Relaxed crystal structures

CuMnO2 (C2/m), relaxed in r2SCAN:
{"group": "C2/m", "cell": {"a": 5.595, "b": 2.872, "c": 5.871, "beta": 103.87}, "sites": [["Cu", "2a", 0, 0, 0], ["Mn", "2d", 0, 0.5, 0.5], ["O", "4i", 0.0925, 0, 0.32]]}

Mn5O8 (C2/m), relaxed in r2SCAN:
{"group": "C2/m", "cell": {"a": 10.288, "b": 5.694, "c": 4.846, "beta": 109.41}, "sites": [["Mn", "2a", 0, 0, 0], ["Mn", "4h", 0, 0.26, 0.5], ["Mn", "4i", 0.2817, 0, 0.8424], ["O", "4i", 0.1038, 0, 0.4091], ["O", "4i", 0.3942, 0, 0.5684], ["O", "8j", 0.1109, 0.2265, 0.8965]]}
